Relaxed structures: P63/mmc BN(0001) on P63/mmc BaAgSb(0001)

8 cells of BN(0001) on 2 of BaAgSb(0001), with [11-20] along [2-1-10]; the film is strained by −3.2% and −3.2% in the plane and −1.8% along its normal. The learned potential PET-MAD placed the film on the substrate, for up to three pairs of terminations. DFT then relaxed up to 6 Å on each side of the interface, with the rest of the substrate held and the rest of the film rigid, and the same atoms of each slab alone.

The interface (10 Ag, 48 B, 10 Ba, 48 N and 10 Sb atoms), relaxed in r2SCAN+rVV10:
126
Lattice="-2.422 4.1951 0 -7.2661 -4.1951 0 0 0 56" pbc="T T F"
Ba -0.118 -0.065 7.374
Ag -4.78 -2.76 9.2
Sb -7.265 -1.396 9.16
Sb -2.412 -1.391 9.4
Ag -2.467 1.372 9.441
Ba -7.244 -4.181 11.621
Ba -4.873 -0.014 11.566
Sb -4.844 -2.797 13.907
Ag -7.266 -1.398 13.907
Ag -2.422 -1.398 13.907
Sb -2.422 1.398 13.907
Ba -4.844 0 16.209
Ba 0 0 16.209
Ag -4.844 -2.797 18.512
Sb -7.266 -1.398 18.512
Sb -2.422 -1.398 18.512
Ag -2.422 1.398 18.512
Ba -4.844 0 20.814
Ba 0 0 20.814
Sb -4.844 -2.797 23.116
Ag -7.266 -1.398 23.116
Ag -2.422 -1.398 23.116
Sb -2.422 1.398 23.116
Ba -4.83 0.009 25.38
Ba -0.02 -0.011 25.458
Ag -4.891 -2.823 27.594
Sb -7.283 -1.407 27.653
Sb -2.388 -1.377 27.811
Ag -2.378 1.425 27.826
Ba -4.938 -0.053 29.54
N -0.632 1.026 31.826
N -1.843 3.124 31.826
B -7.887 -1.764 31.851
B -9.101 0.332 31.886
N -6.67 -1.061 32.108
B -1.835 0.329 32.066
B -3.048 2.432 32.066
N -7.892 1.03 32.161
N -3.052 1.028 32.23
B -5.478 -1.773 32.339
B -6.691 0.328 32.339
N -4.253 3.131 32.282
B -4.244 0.34 32.543
B -5.456 2.436 32.516
N -4.266 -1.07 32.588
N -5.476 1.025 32.588
N -6.328 -3.651 35.45
B -7.545 -2.955 35.383
N -7.538 -1.553 35.44
B -8.756 -0.858 35.383
N -1.497 0.536 35.356
N -2.708 2.634 35.356
B -1.497 -0.862 35.477
B -2.707 1.236 35.475
B -5.131 -2.96 35.705
N -2.696 -1.554 35.726
B -6.341 -0.862 35.701
N -3.908 0.543 35.719
N -5.132 -1.562 35.828
B -3.914 -0.859 35.791
N -6.343 0.536 35.828
B -5.125 1.239 35.791
B -6.307 -3.636 38.92
N -7.518 -2.938 38.919
N -5.096 -2.938 38.919
B -7.518 -1.539 38.92
B -5.096 -1.539 38.92
B -2.674 -1.539 38.92
N -8.729 -0.84 38.919
N -6.307 -0.84 38.919
N -3.885 -0.84 38.919
N -1.463 -0.84 38.919
B -6.307 0.559 38.92
B -3.885 0.559 38.92
B -1.463 0.559 38.92
N -5.096 1.257 38.919
N -2.674 1.257 38.919
B -2.674 2.656 38.92
N -6.307 -3.634 42.096
B -7.518 -2.934 42.096
B -5.096 -2.934 42.096
N -7.518 -1.536 42.096
N -5.096 -1.536 42.096
N -2.674 -1.536 42.096
B -8.729 -0.837 42.096
B -6.307 -0.837 42.096
B -3.885 -0.837 42.096
B -1.463 -0.837 42.096
N -6.307 0.561 42.096
N -3.885 0.562 42.096
N -1.463 0.561 42.096
B -5.096 1.261 42.096
B -2.674 1.261 42.096
N -2.674 2.659 42.096
N -7.515 -2.949 45.349
B -7.515 -1.551 45.349
B -5.093 -1.551 45.349
N -8.726 -0.852 45.349
N -6.304 -0.852 45.349
N -3.882 -0.852 45.349
B -8.726 0.547 45.349
B -6.304 0.547 45.349
B -3.882 0.547 45.349
B -1.46 0.547 45.349
N -7.515 1.246 45.349
N -5.093 1.246 45.349
N -2.671 1.246 45.349
B -5.093 2.644 45.349
B -2.671 2.644 45.349
N -3.882 3.343 45.349
N -6.316 -3.637 48.616
B -7.528 -2.938 48.621
B -5.106 -2.938 48.621
N -7.527 -1.54 48.616
N -5.105 -1.54 48.616
N -2.683 -1.54 48.616
B -8.739 -0.841 48.621
B -6.317 -0.841 48.621
B -3.895 -0.841 48.621
B -1.472 -0.841 48.621
N -6.316 0.558 48.616
N -3.894 0.558 48.616
N -1.472 0.558 48.616
B -5.106 1.257 48.621
B -2.684 1.257 48.621
N -2.683 2.655 48.616

The strained slab of P63/mmc BN(0001) alone (48 B and 48 N atoms), relaxed in r2SCAN+rVV10:
96
Lattice="-2.422 4.1951 0 -7.2661 -4.1951 0 0 0 30.24" pbc="T T F"
N -7.804 -3.114 6.788
B -7.792 -1.709 6.806
N -9.015 -1.017 6.788
B -9.003 0.388 6.806
N -6.575 -1.006 6.929
N -7.786 1.091 6.929
B -5.371 -1.709 7.101
B -6.582 0.389 7.101
B -1.738 0.389 7.06
B -2.949 2.486 7.06
N -2.945 1.089 7.219
N -4.156 3.187 7.219
N -4.172 -1.018 7.381
B -4.16 0.388 7.362
N -5.383 1.08 7.381
B -5.371 2.485 7.362
B -7.534 -2.945 10.242
B -8.745 -0.848 10.242
N -6.315 -3.64 10.253
N -7.527 -1.543 10.253
N -1.484 0.548 10.299
N -2.695 2.646 10.299
B -1.482 -0.85 10.419
B -2.693 1.248 10.419
B -5.115 -2.947 10.495
B -6.327 -0.85 10.495
N -5.12 -1.552 10.627
N -2.685 -1.544 10.637
N -6.331 0.546 10.627
N -3.896 0.554 10.637
B -3.903 -0.849 10.662
B -5.114 1.249 10.662
B -6.317 -3.633 13.769
N -7.528 -2.934 13.769
N -5.106 -2.934 13.769
B -7.528 -1.535 13.769
B -5.106 -1.535 13.769
B -2.684 -1.535 13.769
N -8.739 -0.837 13.769
N -6.317 -0.837 13.769
N -3.895 -0.837 13.769
N -1.473 -0.837 13.769
B -6.317 0.562 13.769
B -3.895 0.562 13.769
B -1.473 0.562 13.769
N -5.106 1.261 13.769
N -2.684 1.261 13.769
B -2.684 2.66 13.769
N -6.318 -3.63 16.945
B -7.529 -2.931 16.945
B -5.107 -2.931 16.945
N -7.529 -1.532 16.945
N -5.107 -1.532 16.945
N -2.685 -1.532 16.945
B -8.74 -0.833 16.945
B -6.318 -0.833 16.945
B -3.896 -0.833 16.945
B -1.474 -0.833 16.945
N -6.318 0.565 16.945
N -3.896 0.565 16.945
N -1.474 0.565 16.945
B -5.107 1.264 16.945
B -2.685 1.264 16.945
N -2.685 2.663 16.945
B -6.314 -3.645 20.199
N -7.525 -2.946 20.198
N -5.103 -2.946 20.198
B -7.526 -1.547 20.199
B -5.103 -1.547 20.199
B -2.681 -1.547 20.199
N -8.736 -0.848 20.198
N -6.314 -0.848 20.198
N -3.892 -0.848 20.198
N -1.47 -0.848 20.198
B -6.314 0.55 20.199
B -3.892 0.55 20.199
B -1.47 0.55 20.199
N -5.103 1.249 20.198
N -2.681 1.249 20.198
B -2.681 2.648 20.199
N -6.327 -3.634 23.466
B -7.538 -2.935 23.47
B -5.116 -2.935 23.47
N -7.538 -1.536 23.466
N -5.115 -1.536 23.466
N -2.693 -1.536 23.466
B -8.749 -0.837 23.47
B -6.327 -0.837 23.47
B -3.905 -0.837 23.47
B -1.483 -0.837 23.47
N -6.327 0.561 23.466
N -3.905 0.561 23.466
N -1.482 0.561 23.466
B -5.116 1.26 23.47
B -2.694 1.26 23.47
N -2.693 2.659 23.466
